Relaxed crystal structures

Y2MgGa2 (P4/mbm), relaxed in PBEsol:
{"group": "P4/mbm", "cell": {"a": 7.326, "c": 4.213}, "sites": [["Y", "4g", 0.1734, 0.6734, 0], ["Mg", "2b", 0, 0, 0.5], ["Ga", "4h", 0.376, 0.876, 0.5]]}

Y10Sn3Sb3 (P-62m), relaxed in r2SCAN:
{"group": "P-62m", "cell": {"a": 8.96, "c": 6.474}, "sites": [["Y", "3f", 0.2431, 0, 0], ["Y", "3g", 0.7559, 0, 0.5], ["Y", "4h", "1/3", "2/3", 0.2505], ["Sn", "3f", 0.6088, 0, 0], ["Sb", "3g", 0.3898, 0, 0.5]]}

LaY5Cu4 (P4/mmm), relaxed in r2SCAN:
{"group": "P4/mmm", "cell": {"a": 3.48, "c": 19.586}, "sites": [["La", "1a", 0, 0, 0], ["Y", "1d", 0.5, 0.5, 0.5], ["Y", "2h", 0.5, 0.5, 0.1499], ["Y", "2h", 0.5, 0.5, 0.3239], ["Cu", "2g", 0, 0, 0.2338], ["Cu", "2g", 0, 0, 0.4127]]}

LaY5Cu4 (P4/m), relaxed in r2SCAN:
{"group": "P4/m", "cell": {"a": 7.787, "c": 3.972}, "sites": [["La", "1a", 0, 0, 0], ["Y", "1c", 0.5, 0.5, 0], ["Y", "4k", 0.1707, 0.6529, 0.5], ["Cu", "4j", 0.3831, 0.8789, 0]]}

YPdAu2 (P4/mmm), relaxed in r2SCAN:
{"group": "P4/mmm", "cell": {"a": 4.258, "c": 4.201}, "sites": [["Y", "1a", 0, 0, 0], ["Pd", "1c", 0.5, 0.5, 0], ["Au", "2e", 0, 0.5, 0.5]]}

CaPdAu2 (P4/mmm), no spin, relaxed in r2SCAN:
{"group": "P4/mmm", "cell": {"a": 4.19, "c": 4.201}, "sites": [["Ca", "1a", 0, 0, 0], ["Pd", "1c", 0.5, 0.5, 0], ["Au", "2e", 0, 0.5, 0.5]]}
